Relaxed structures from a DFT study of the reaction PH2* → PH* + H* (decomposition of an adsorbed fragment; the group's H moves to a surface Si atom that is two bonds from its site, and its P atom bonds to a surface Si atom that is two bonds from its site) at the two atoms of one dimer (Si-PH2 and Si-H) on otherwise clean Si(001)-2×1

They can include metastable forms and reference structures, such as a clean host or a free molecule. Learned potentials proposed many of the starting structures, and made any amorphous part.

A slab (H35PSi112), relaxed in r2SCAN+rVV10 with the first 64 atoms held:
148
Lattice="15.3748 0 0 0 15.3748 0 0 0 25" pbc="T T F"
H 1.922 0.789 6
H 5.766 0.789 6
H 9.609 0.789 6
H 13.453 0.789 6
H 1.922 3.055 6
H 5.766 3.055 6
H 9.609 3.055 6
H 13.453 3.055 6
H 1.922 4.633 6
H 5.766 4.633 6
H 9.609 4.633 6
H 13.453 4.633 6
H 1.922 6.899 6
H 5.766 6.899 6
H 9.609 6.899 6
H 13.453 6.899 6
H 1.922 8.476 6
H 5.766 8.476 6
H 9.609 8.476 6
H 13.453 8.476 6
H 1.922 10.742 6
H 5.766 10.742 6
H 9.609 10.742 6
H 13.453 10.742 6
H 1.922 12.32 6
H 5.766 12.32 6
H 9.609 12.32 6
H 13.453 12.32 6
H 1.922 14.586 6
H 5.766 14.586 6
H 9.609 14.586 6
H 13.453 14.586 6
Si 1.922 1.922 6.968
Si 5.766 1.922 6.968
Si 9.609 1.922 6.968
Si 13.453 1.922 6.968
Si 1.922 5.766 6.968
Si 5.766 5.766 6.968
Si 9.609 5.766 6.968
Si 13.453 5.766 6.968
Si 1.922 9.609 6.968
Si 5.766 9.609 6.968
Si 9.609 9.609 6.968
Si 13.453 9.609 6.968
Si 1.922 13.453 6.968
Si 5.766 13.453 6.968
Si 9.609 13.453 6.968
Si 13.453 13.453 6.968
Si 0 1.922 8.327
Si 3.844 1.922 8.327
Si 7.687 1.922 8.327
Si 11.531 1.922 8.327
Si 0 5.766 8.327
Si 3.844 5.766 8.327
Si 7.687 5.766 8.327
Si 11.531 5.766 8.327
Si 0 9.609 8.327
Si 3.844 9.609 8.327
Si 7.687 9.609 8.327
Si 11.531 9.609 8.327
Si 0 13.453 8.327
Si 3.844 13.453 8.327
Si 7.687 13.453 8.327
Si 11.531 13.453 8.327
Si 3.86 0 9.687
Si 7.623 0 9.682
Si 11.546 0 9.687
Si 15.31 0 9.683
Si 3.904 3.842 9.679
Si 7.674 3.843 9.685
Si 11.59 3.844 9.687
Si 15.354 3.843 9.686
Si 3.859 7.687 9.684
Si 7.629 7.687 9.678
Si 11.559 7.687 9.679
Si 15.311 7.687 9.682
Si 3.904 11.533 9.679
Si 7.674 11.532 9.686
Si 11.59 11.531 9.687
Si 15.354 11.531 9.687
Si 1.89 0 10.942
Si 9.575 0 10.942
Si 1.951 3.843 10.939
Si 1.891 7.687 10.941
Si 9.589 7.688 10.924
Si 1.951 11.532 10.938
Si 9.636 3.847 10.954
Si 9.636 11.528 10.955
Si 5.739 0 11.144
Si 13.425 0 11.144
Si 5.792 3.837 11.132
Si 13.479 3.845 11.147
Si 5.742 7.687 11.133
Si 13.43 7.687 11.145
Si 5.791 11.538 11.132
Si 13.478 11.529 11.148
Si 1.924 1.923 12.268
Si 9.608 1.919 12.276
Si 1.923 5.764 12.267
Si 9.648 5.779 12.256
Si 1.922 9.611 12.266
Si 9.644 9.596 12.258
Si 1.924 13.452 12.268
Si 9.609 13.457 12.277
Si 5.756 5.76 12.531
Si 5.753 9.614 12.531
Si 5.77 1.924 12.553
Si 13.455 1.919 12.555
Si 13.447 5.764 12.556
Si 13.445 9.609 12.558
Si 5.768 13.452 12.551
Si 13.456 13.455 12.555
Si 7.801 5.805 13.746
Si 7.795 9.569 13.748
Si 0.112 1.813 13.808
Si 7.793 1.806 13.816
Si 3.741 2.033 13.802
Si 11.427 2.018 13.811
Si 3.739 5.655 13.802
Si 11.412 5.714 13.801
Si 0.106 5.869 13.8
Si 0.105 9.502 13.8
Si 3.737 9.721 13.801
Si 11.409 9.657 13.801
Si 3.741 13.343 13.802
Si 11.427 13.359 13.812
Si 0.111 13.559 13.807
Si 7.791 13.572 13.814
Si 2.869 0.001 14.538
Si 0.996 3.844 14.539
Si 8.723 3.814 14.54
Si 2.859 7.688 14.531
Si 0.995 11.528 14.539
Si 8.717 11.562 14.532
Si 10.525 0.001 14.552
Si 8.46 7.687 15.011
Si 10.865 7.685 14.981
Si 10.934 3.861 15.23
Si 10.926 11.513 15.224
Si 0.647 -0.001 15.261
Si 8.298 0.001 15.284
Si 3.222 3.844 15.267
Si 0.637 7.686 15.253
Si 3.222 11.532 15.268
H 11.356 7.687 16.391
H 6.296 7.814 16.727
P 7.629 7.5 17.114
H 7.929 8.841 17.479

A slab (H35PSi112), relaxed in r2SCAN+rVV10 with the first 64 atoms held:
148
Lattice="15.3748 0 0 0 15.3748 0 0 0 25" pbc="T T F"
H 1.922 0.789 6
H 5.766 0.789 6
H 9.609 0.789 6
H 13.453 0.789 6
H 1.922 3.055 6
H 5.766 3.055 6
H 9.609 3.055 6
H 13.453 3.055 6
H 1.922 4.633 6
H 5.766 4.633 6
H 9.609 4.633 6
H 13.453 4.633 6
H 1.922 6.899 6
H 5.766 6.899 6
H 9.609 6.899 6
H 13.453 6.899 6
H 1.922 8.476 6
H 5.766 8.476 6
H 9.609 8.476 6
H 13.453 8.476 6
H 1.922 10.742 6
H 5.766 10.742 6
H 9.609 10.742 6
H 13.453 10.742 6
H 1.922 12.32 6
H 5.766 12.32 6
H 9.609 12.32 6
H 13.453 12.32 6
H 1.922 14.586 6
H 5.766 14.586 6
H 9.609 14.586 6
H 13.453 14.586 6
Si 1.922 1.922 6.968
Si 5.766 1.922 6.968
Si 9.609 1.922 6.968
Si 13.453 1.922 6.968
Si 1.922 5.766 6.968
Si 5.766 5.766 6.968
Si 9.609 5.766 6.968
Si 13.453 5.766 6.968
Si 1.922 9.609 6.968
Si 5.766 9.609 6.968
Si 9.609 9.609 6.968
Si 13.453 9.609 6.968
Si 1.922 13.453 6.968
Si 5.766 13.453 6.968
Si 9.609 13.453 6.968
Si 13.453 13.453 6.968
Si 0 1.922 8.327
Si 3.844 1.922 8.327
Si 7.687 1.922 8.327
Si 11.531 1.922 8.327
Si 0 5.766 8.327
Si 3.844 5.766 8.327
Si 7.687 5.766 8.327
Si 11.531 5.766 8.327
Si 0 9.609 8.327
Si 3.844 9.609 8.327
Si 7.687 9.609 8.327
Si 11.531 9.609 8.327
Si 0 13.453 8.327
Si 3.844 13.453 8.327
Si 7.687 13.453 8.327
Si 11.531 13.453 8.327
Si 3.908 0 9.681
Si 7.674 0 9.686
Si 11.595 0 9.683
Si 15.357 0 9.688
Si 3.864 3.844 9.686
Si 7.631 3.845 9.688
Si 11.546 3.842 9.686
Si 15.314 3.842 9.68
Si 3.907 7.687 9.681
Si 7.661 7.687 9.678
Si 11.59 7.687 9.678
Si 15.359 7.687 9.685
Si 3.863 11.531 9.685
Si 7.631 11.53 9.687
Si 11.547 11.533 9.685
Si 15.314 11.533 9.68
Si 1.954 0 10.94
Si 9.643 -0.001 10.943
Si 1.893 3.843 10.939
Si 1.953 7.687 10.941
Si 9.63 7.688 10.924
Si 1.892 11.531 10.939
Si 9.586 3.846 10.956
Si 9.586 11.527 10.954
Si 5.794 0 11.14
Si 13.479 0 11.146
Si 5.741 3.846 11.144
Si 13.427 3.836 11.136
Si 5.788 7.688 11.142
Si 13.476 7.687 11.135
Si 5.739 11.53 11.143
Si 13.427 11.538 11.135
Si 1.921 1.922 12.267
Si 9.609 1.917 12.279
Si 1.924 5.765 12.267
Si 9.58 5.779 12.256
Si 1.923 9.61 12.268
Si 9.577 9.595 12.258
Si 1.921 13.453 12.267
Si 9.609 13.455 12.276
Si 5.763 1.921 12.549
Si 13.463 5.76 12.536
Si 13.462 9.614 12.535
Si 5.763 13.454 12.549
Si 13.448 1.922 12.557
Si 5.773 5.766 12.553
Si 5.771 9.611 12.55
Si 13.448 13.453 12.557
Si 3.736 1.816 13.803
Si 11.422 1.803 13.821
Si 0.106 2.029 13.803
Si 7.786 2.021 13.808
Si 0.108 5.653 13.802
Si 7.811 5.718 13.79
Si 11.42 5.804 13.759
Si 3.741 5.873 13.8
Si 3.741 9.504 13.799
Si 11.419 9.569 13.758
Si 0.106 9.719 13.802
Si 7.805 9.658 13.79
Si 0.106 13.345 13.804
Si 7.787 13.354 13.806
Si 3.735 13.562 13.803
Si 11.421 13.57 13.819
Si 0.991 -0.001 14.537
Si 2.853 3.847 14.538
Si 10.491 3.811 14.539
Si 0.986 7.687 14.533
Si 2.854 11.531 14.536
Si 10.491 11.562 14.536
Si 8.676 0.001 14.552
Si 8.325 7.689 14.989
Si 10.732 7.687 15.006
Si 8.279 3.866 15.223
Si 8.279 11.51 15.222
Si 3.215 0.001 15.263
Si 10.902 -0.001 15.284
Si 0.628 3.842 15.265
Si 3.21 7.689 15.254
Si 0.629 11.531 15.264
H 11.302 7.689 16.384
H 6.203 7.586 16.725
P 7.57 7.537 17.124
H 7.639 8.941 17.35

A slab (H35PSi112), relaxed in r2SCAN+rVV10 with the first 64 atoms held:
148
Lattice="15.3748 0 0 0 15.3748 0 0 0 25" pbc="T T F"
H 1.922 0.789 6
H 5.766 0.789 6
H 9.609 0.789 6
H 13.453 0.789 6
H 1.922 3.055 6
H 5.766 3.055 6
H 9.609 3.055 6
H 13.453 3.055 6
H 1.922 4.633 6
H 5.766 4.633 6
H 9.609 4.633 6
H 13.453 4.633 6
H 1.922 6.899 6
H 5.766 6.899 6
H 9.609 6.899 6
H 13.453 6.899 6
H 1.922 8.476 6
H 5.766 8.476 6
H 9.609 8.476 6
H 13.453 8.476 6
H 1.922 10.742 6
H 5.766 10.742 6
H 9.609 10.742 6
H 13.453 10.742 6
H 1.922 12.32 6
H 5.766 12.32 6
H 9.609 12.32 6
H 13.453 12.32 6
H 1.922 14.586 6
H 5.766 14.586 6
H 9.609 14.586 6
H 13.453 14.586 6
Si 1.922 1.922 6.968
Si 5.766 1.922 6.968
Si 9.609 1.922 6.968
Si 13.453 1.922 6.968
Si 1.922 5.766 6.968
Si 5.766 5.766 6.968
Si 9.609 5.766 6.968
Si 13.453 5.766 6.968
Si 1.922 9.609 6.968
Si 5.766 9.609 6.968
Si 9.609 9.609 6.968
Si 13.453 9.609 6.968
Si 1.922 13.453 6.968
Si 5.766 13.453 6.968
Si 9.609 13.453 6.968
Si 13.453 13.453 6.968
Si 0 1.922 8.327
Si 3.844 1.922 8.327
Si 7.687 1.922 8.327
Si 11.531 1.922 8.327
Si 0 5.766 8.327
Si 3.844 5.766 8.327
Si 7.687 5.766 8.327
Si 11.531 5.766 8.327
Si 0 9.609 8.327
Si 3.844 9.609 8.327
Si 7.687 9.609 8.327
Si 11.531 9.609 8.327
Si 0 13.453 8.327
Si 3.844 13.453 8.327
Si 7.687 13.453 8.327
Si 11.531 13.453 8.327
Si 15.334 0 9.695
Si 3.876 3.846 9.702
Si 7.648 3.848 9.705
Si 15.312 3.845 9.682
Si 11.54 3.854 9.702
Si 3.886 7.679 9.663
Si 7.655 7.685 9.665
Si 11.601 7.669 9.668
Si 15.351 7.683 9.687
Si 3.871 11.541 9.679
Si 7.648 11.537 9.68
Si 11.594 11.546 9.653
Si 15.337 11.534 9.671
Si 3.897 15.371 9.686
Si 7.65 15.369 9.691
Si 11.541 15.365 9.715
Si 1.937 0.002 10.94
Si 1.892 3.843 10.941
Si 9.631 7.641 10.889
Si 1.947 7.685 10.94
Si 1.908 11.532 10.94
Si 9.641 11.576 10.888
Si 9.589 3.871 11.01
Si 9.574 15.34 11.011
Si 13.429 3.85 11.145
Si 5.764 7.669 11.097
Si 13.474 7.672 11.145
Si 13.461 11.535 11.114
Si 5.749 11.561 11.126
Si 13.443 0.002 11.16
Si 5.767 3.849 11.175
Si 5.779 15.364 11.154
Si 9.747 9.609 12.064
Si 1.912 1.922 12.27
Si 9.584 1.918 12.302
Si 1.91 5.765 12.269
Si 1.949 9.608 12.264
Si 1.917 13.454 12.266
Si 9.582 5.816 12.351
Si 5.738 9.604 12.445
Si 9.544 13.396 12.352
Si 13.502 9.617 12.51
Si 13.454 13.436 12.547
Si 5.762 1.908 12.567
Si 13.434 1.933 12.564
Si 5.763 5.795 12.574
Si 13.425 5.76 12.578
Si 5.78 13.449 12.595
Si 7.884 9.619 13.38
Si 11.454 9.607 13.681
Si 3.727 1.811 13.805
Si 7.779 1.816 13.842
Si 0.094 2.03 13.806
Si 11.404 2.022 13.826
Si 0.095 5.655 13.81
Si 11.386 5.744 13.847
Si 3.725 5.882 13.802
Si 3.769 9.503 13.8
Si 0.131 9.714 13.789
Si 0.105 13.335 13.804
Si 11.423 13.377 13.804
Si 3.73 13.568 13.8
Si 7.744 5.928 13.926
Si 7.772 13.406 13.948
Si 2.855 3.846 14.538
Si 0.995 7.682 14.535
Si 2.867 11.531 14.528
Si 0.974 15.372 14.537
Si 10.504 0 14.569
Si 8.655 3.863 14.593
Si 8.375 11.258 14.949
Si 10.83 7.749 14.969
Si 8.442 8.013 14.958
Si 10.769 11.441 14.975
Si 10.873 3.869 15.221
Si 3.197 -0.001 15.264
Si 0.632 3.842 15.262
Si 3.222 7.694 15.263
Si 0.644 11.52 15.258
Si 8.302 15.341 15.254
H 6.45 9.588 16.217
H 11.353 7.848 16.364
H 11.316 11.391 16.362
P 7.822 9.618 16.619

A slab (H35PSi112), relaxed in r2SCAN+rVV10 with the first 64 atoms held:
148
Lattice="15.3748 0 0 0 15.3748 0 0 0 25" pbc="T T F"
H 1.922 0.789 6
H 5.766 0.789 6
H 9.609 0.789 6
H 13.453 0.789 6
H 1.922 3.055 6
H 5.766 3.055 6
H 9.609 3.055 6
H 13.453 3.055 6
H 1.922 4.633 6
H 5.766 4.633 6
H 9.609 4.633 6
H 13.453 4.633 6
H 1.922 6.899 6
H 5.766 6.899 6
H 9.609 6.899 6
H 13.453 6.899 6
H 1.922 8.476 6
H 5.766 8.476 6
H 9.609 8.476 6
H 13.453 8.476 6
H 1.922 10.742 6
H 5.766 10.742 6
H 9.609 10.742 6
H 13.453 10.742 6
H 1.922 12.32 6
H 5.766 12.32 6
H 9.609 12.32 6
H 13.453 12.32 6
H 1.922 14.586 6
H 5.766 14.586 6
H 9.609 14.586 6
H 13.453 14.586 6
Si 1.922 1.922 6.968
Si 5.766 1.922 6.968
Si 9.609 1.922 6.968
Si 13.453 1.922 6.968
Si 1.922 5.766 6.968
Si 5.766 5.766 6.968
Si 9.609 5.766 6.968
Si 13.453 5.766 6.968
Si 1.922 9.609 6.968
Si 5.766 9.609 6.968
Si 9.609 9.609 6.968
Si 13.453 9.609 6.968
Si 1.922 13.453 6.968
Si 5.766 13.453 6.968
Si 9.609 13.453 6.968
Si 13.453 13.453 6.968
Si 0 1.922 8.327
Si 3.844 1.922 8.327
Si 7.687 1.922 8.327
Si 11.531 1.922 8.327
Si 0 5.766 8.327
Si 3.844 5.766 8.327
Si 7.687 5.766 8.327
Si 11.531 5.766 8.327
Si 0 9.609 8.327
Si 3.844 9.609 8.327
Si 7.687 9.609 8.327
Si 11.531 9.609 8.327
Si 0 13.453 8.327
Si 3.844 13.453 8.327
Si 7.687 13.453 8.327
Si 11.531 13.453 8.327
Si 3.904 0.002 9.685
Si 7.667 0.01 9.702
Si 11.542 0.011 9.724
Si 3.868 3.834 9.672
Si 7.641 3.837 9.676
Si 11.59 3.828 9.651
Si 15.341 3.84 9.667
Si 3.885 7.696 9.659
Si 7.656 7.69 9.666
Si 11.6 7.704 9.669
Si 15.357 7.692 9.682
Si 3.876 11.528 9.702
Si 7.647 11.53 9.709
Si 11.533 11.522 9.706
Si 15.311 11.529 9.683
Si 15.343 15.373 9.691
Si 1.91 3.841 10.938
Si 9.634 3.803 10.885
Si 1.949 7.692 10.939
Si 9.635 7.766 10.895
Si 1.891 11.531 10.941
Si 1.944 15.367 10.939
Si 9.59 0.028 11.049
Si 9.585 11.519 11.021
Si 5.741 3.812 11.12
Si 13.461 3.833 11.104
Si 5.76 7.719 11.092
Si 13.481 7.709 11.133
Si 13.427 11.521 11.143
Si 5.761 11.525 11.176
Si 5.785 15.371 11.155
Si 13.455 15.353 11.153
Si 9.707 5.777 12.044
Si 1.922 1.919 12.259
Si 1.945 5.765 12.258
Si 1.91 9.609 12.272
Si 1.914 13.45 12.274
Si 9.537 2.015 12.393
Si 5.711 5.776 12.425
Si 9.563 9.578 12.361
Si 9.575 13.452 12.352
Si 13.495 1.924 12.524
Si 13.526 5.757 12.483
Si 5.763 1.919 12.579
Si 5.774 9.582 12.579
Si 13.421 9.609 12.572
Si 13.434 13.432 12.569
Si 5.774 13.457 12.579
Si 7.845 5.775 13.372
Si 11.475 5.804 13.636
Si 3.726 1.803 13.801
Si 11.504 1.881 13.834
Si 0.125 2.03 13.804
Si 0.136 5.657 13.789
Si 3.759 5.875 13.797
Si 3.73 9.498 13.796
Si 11.384 9.634 13.829
Si 0.09 9.717 13.806
Si 0.095 13.332 13.809
Si 11.419 13.29 13.85
Si 3.732 13.558 13.806
Si 7.759 9.518 13.925
Si 7.784 13.462 13.858
Si 7.728 1.942 13.951
Si 2.865 3.844 14.524
Si 10.597 3.867 14.53
Si 0.996 7.694 14.532
Si 2.854 11.526 14.542
Si 0.98 15.36 14.538
Si 10.497 15.3 14.588
Si 8.272 4.104 14.933
Si 8.403 7.395 14.933
Si 10.793 7.628 14.952
Si 8.412 11.502 15.061
Si 8.278 -0.001 15.194
Si 10.831 11.468 15.225
Si 0.642 3.85 15.261
Si 3.223 7.686 15.26
Si 0.629 11.523 15.267
Si 3.2 15.369 15.265
H 6.49 5.772 16.308
H 11.323 7.501 16.342
H 7.806 11.532 16.426
P 7.886 5.767 16.616

A slab (H35PSi112), relaxed in r2SCAN+rVV10 with the first 64 atoms held:
148
Lattice="15.3748 0 0 0 15.3748 0 0 0 25" pbc="T T F"
H 1.922 0.789 6
H 5.766 0.789 6
H 9.609 0.789 6
H 13.453 0.789 6
H 1.922 3.055 6
H 5.766 3.055 6
H 9.609 3.055 6
H 13.453 3.055 6
H 1.922 4.633 6
H 5.766 4.633 6
H 9.609 4.633 6
H 13.453 4.633 6
H 1.922 6.899 6
H 5.766 6.899 6
H 9.609 6.899 6
H 13.453 6.899 6
H 1.922 8.476 6
H 5.766 8.476 6
H 9.609 8.476 6
H 13.453 8.476 6
H 1.922 10.742 6
H 5.766 10.742 6
H 9.609 10.742 6
H 13.453 10.742 6
H 1.922 12.32 6
H 5.766 12.32 6
H 9.609 12.32 6
H 13.453 12.32 6
H 1.922 14.586 6
H 5.766 14.586 6
H 9.609 14.586 6
H 13.453 14.586 6
Si 1.922 1.922 6.968
Si 5.766 1.922 6.968
Si 9.609 1.922 6.968
Si 13.453 1.922 6.968
Si 1.922 5.766 6.968
Si 5.766 5.766 6.968
Si 9.609 5.766 6.968
Si 13.453 5.766 6.968
Si 1.922 9.609 6.968
Si 5.766 9.609 6.968
Si 9.609 9.609 6.968
Si 13.453 9.609 6.968
Si 1.922 13.453 6.968
Si 5.766 13.453 6.968
Si 9.609 13.453 6.968
Si 13.453 13.453 6.968
Si 0 1.922 8.327
Si 3.844 1.922 8.327
Si 7.687 1.922 8.327
Si 11.531 1.922 8.327
Si 0 5.766 8.327
Si 3.844 5.766 8.327
Si 7.687 5.766 8.327
Si 11.531 5.766 8.327
Si 0 9.609 8.327
Si 3.844 9.609 8.327
Si 7.687 9.609 8.327
Si 11.531 9.609 8.327
Si 0 13.453 8.327
Si 3.844 13.453 8.327
Si 7.687 13.453 8.327
Si 11.531 13.453 8.327
Si 3.9 0.004 9.686
Si 7.656 0.004 9.696
Si 11.536 0.009 9.72
Si 15.339 0.001 9.692
Si 3.871 3.834 9.677
Si 7.652 3.838 9.683
Si 11.592 3.828 9.654
Si 15.337 3.841 9.672
Si 3.888 7.696 9.661
Si 7.661 7.693 9.67
Si 11.6 7.705 9.669
Si 15.357 7.69 9.684
Si 3.875 11.528 9.699
Si 7.64 11.527 9.701
Si 11.533 11.52 9.7
Si 15.313 11.53 9.679
Si 1.94 0 10.94
Si 1.909 3.843 10.939
Si 9.644 3.796 10.898
Si 1.95 7.69 10.939
Si 9.639 7.739 10.904
Si 1.892 11.532 10.939
Si 9.575 0.026 11.031
Si 9.579 11.499 11.003
Si 5.748 3.814 11.125
Si 13.459 3.84 11.115
Si 5.763 7.711 11.094
Si 13.48 7.696 11.135
Si 13.426 11.525 11.134
Si 5.781 0.009 11.156
Si 13.448 0.004 11.151
Si 5.759 11.526 11.173
Si 9.744 5.764 12.07
Si 1.918 1.922 12.265
Si 1.949 5.766 12.264
Si 1.91 9.611 12.267
Si 9.554 13.436 12.307
Si 1.913 13.453 12.268
Si 9.543 1.98 12.374
Si 5.733 5.775 12.438
Si 9.552 9.569 12.355
Si 13.46 1.938 12.548
Si 13.504 5.759 12.51
Si 13.451 13.445 12.544
Si 5.779 1.927 12.593
Si 5.765 9.581 12.573
Si 13.441 9.61 12.556
Si 5.764 13.465 12.567
Si 7.874 5.766 13.377
Si 11.459 5.77 13.684
Si 3.731 1.81 13.799
Si 0.109 2.04 13.805
Si 11.44 1.994 13.821
Si 0.133 5.657 13.789
Si 3.769 5.875 13.798
Si 3.725 9.498 13.798
Si 11.403 9.583 13.807
Si 0.097 9.718 13.806
Si 0.098 13.342 13.805
Si 11.419 13.403 13.788
Si 7.778 13.492 13.84
Si 3.727 13.564 13.803
Si 7.746 9.497 13.922
Si 7.761 1.981 13.959
Si 0.977 0.001 14.535
Si 2.869 3.847 14.529
Si 0.996 7.69 14.532
Si 2.851 11.531 14.537
Si 10.483 0.016 14.576
Si 10.738 3.932 14.923
Si 8.404 7.39 14.947
Si 8.354 4.129 14.951
Si 10.798 7.618 14.968
Si 8.331 11.513 15.036
Si 10.731 11.503 14.973
Si 8.278 0.013 15.203
Si 3.197 0.001 15.261
Si 0.646 3.854 15.263
Si 3.221 7.686 15.259
Si 0.626 11.53 15.264
H 6.437 5.796 16.227
H 11.333 7.552 16.36
H 7.854 11.547 16.448
P 7.813 5.776 16.612

A slab (H35PSi112), relaxed in r2SCAN+rVV10 with the first 64 atoms held:
148
Lattice="15.3748 0 0 0 15.3748 0 0 0 25" pbc="T T F"
H 1.922 0.789 6
H 5.766 0.789 6
H 9.609 0.789 6
H 13.453 0.789 6
H 1.922 3.055 6
H 5.766 3.055 6
H 9.609 3.055 6
H 13.453 3.055 6
H 1.922 4.633 6
H 5.766 4.633 6
H 9.609 4.633 6
H 13.453 4.633 6
H 1.922 6.899 6
H 5.766 6.899 6
H 9.609 6.899 6
H 13.453 6.899 6
H 1.922 8.476 6
H 5.766 8.476 6
H 9.609 8.476 6
H 13.453 8.476 6
H 1.922 10.742 6
H 5.766 10.742 6
H 9.609 10.742 6
H 13.453 10.742 6
H 1.922 12.32 6
H 5.766 12.32 6
H 9.609 12.32 6
H 13.453 12.32 6
H 1.922 14.586 6
H 5.766 14.586 6
H 9.609 14.586 6
H 13.453 14.586 6
Si 1.922 1.922 6.968
Si 5.766 1.922 6.968
Si 9.609 1.922 6.968
Si 13.453 1.922 6.968
Si 1.922 5.766 6.968
Si 5.766 5.766 6.968
Si 9.609 5.766 6.968
Si 13.453 5.766 6.968
Si 1.922 9.609 6.968
Si 5.766 9.609 6.968
Si 9.609 9.609 6.968
Si 13.453 9.609 6.968
Si 1.922 13.453 6.968
Si 5.766 13.453 6.968
Si 9.609 13.453 6.968
Si 13.453 13.453 6.968
Si 0 1.922 8.327
Si 3.844 1.922 8.327
Si 7.687 1.922 8.327
Si 11.531 1.922 8.327
Si 0 5.766 8.327
Si 3.844 5.766 8.327
Si 7.687 5.766 8.327
Si 11.531 5.766 8.327
Si 0 9.609 8.327
Si 3.844 9.609 8.327
Si 7.687 9.609 8.327
Si 11.531 9.609 8.327
Si 0 13.453 8.327
Si 3.844 13.453 8.327
Si 7.687 13.453 8.327
Si 11.531 13.453 8.327
Si 3.895 0.006 9.685
Si 7.653 0 9.698
Si 11.532 0.004 9.728
Si 15.332 0.005 9.691
Si 3.871 3.835 9.68
Si 7.659 3.834 9.69
Si 11.597 3.827 9.657
Si 15.335 3.842 9.674
Si 3.885 7.694 9.659
Si 7.661 7.694 9.669
Si 11.606 7.708 9.669
Si 15.354 7.689 9.685
Si 3.871 11.529 9.694
Si 7.635 11.528 9.695
Si 11.539 11.523 9.696
Si 15.316 11.53 9.676
Si 1.935 0.006 10.937
Si 1.907 3.844 10.941
Si 9.654 3.781 10.905
Si 1.949 7.686 10.939
Si 9.639 7.718 10.895
Si 1.893 11.532 10.938
Si 9.562 0.028 11.044
Si 9.577 11.497 10.987
Si 5.75 3.817 11.125
Si 13.463 3.845 11.124
Si 5.762 7.696 11.089
Si 13.48 7.684 11.142
Si 13.433 11.527 11.131
Si 5.776 0.028 11.153
Si 13.447 0.024 11.158
Si 5.755 11.529 11.164
Si 9.772 5.754 12.072
Si 1.919 1.923 12.271
Si 1.949 5.766 12.271
Si 1.911 9.609 12.262
Si 9.58 9.572 12.333
Si 9.587 13.413 12.319
Si 1.911 13.456 12.26
Si 9.567 1.963 12.403
Si 5.75 5.77 12.45
Si 13.473 5.757 12.533
Si 5.742 9.578 12.547
Si 13.452 9.609 12.546
Si 5.73 13.474 12.546
Si 13.47 13.456 12.529
Si 5.792 1.94 12.605
Si 13.439 1.953 12.571
Si 7.901 5.744 13.373
Si 11.432 5.691 13.726
Si 3.736 1.816 13.799
Si 0.103 2.05 13.807
Si 0.121 5.656 13.79
Si 3.776 5.874 13.799
Si 3.721 9.493 13.799
Si 11.419 9.582 13.798
Si 0.103 9.714 13.802
Si 0.106 13.352 13.8
Si 11.453 13.453 13.78
Si 3.713 13.574 13.804
Si 7.719 13.576 13.848
Si 11.441 2.123 13.883
Si 7.723 9.439 13.878
Si 7.779 2.048 13.963
Si 0.977 0.016 14.536
Si 2.871 3.851 14.533
Si 0.996 7.683 14.532
Si 2.853 11.531 14.532
Si 10.571 0.098 14.566
Si 8.453 11.528 14.642
Si 8.439 7.369 14.941
Si 8.503 4.156 14.969
Si 10.829 7.607 14.952
Si 10.822 11.533 14.988
Si 8.34 0.069 15.18
Si 3.199 0.011 15.265
Si 0.649 3.859 15.263
Si 10.906 3.974 15.274
Si 3.223 7.682 15.262
Si 0.63 11.532 15.253
H 6.441 5.791 16.131
H 11.344 7.577 16.353
H 11.18 11.528 16.434
P 7.792 5.789 16.601
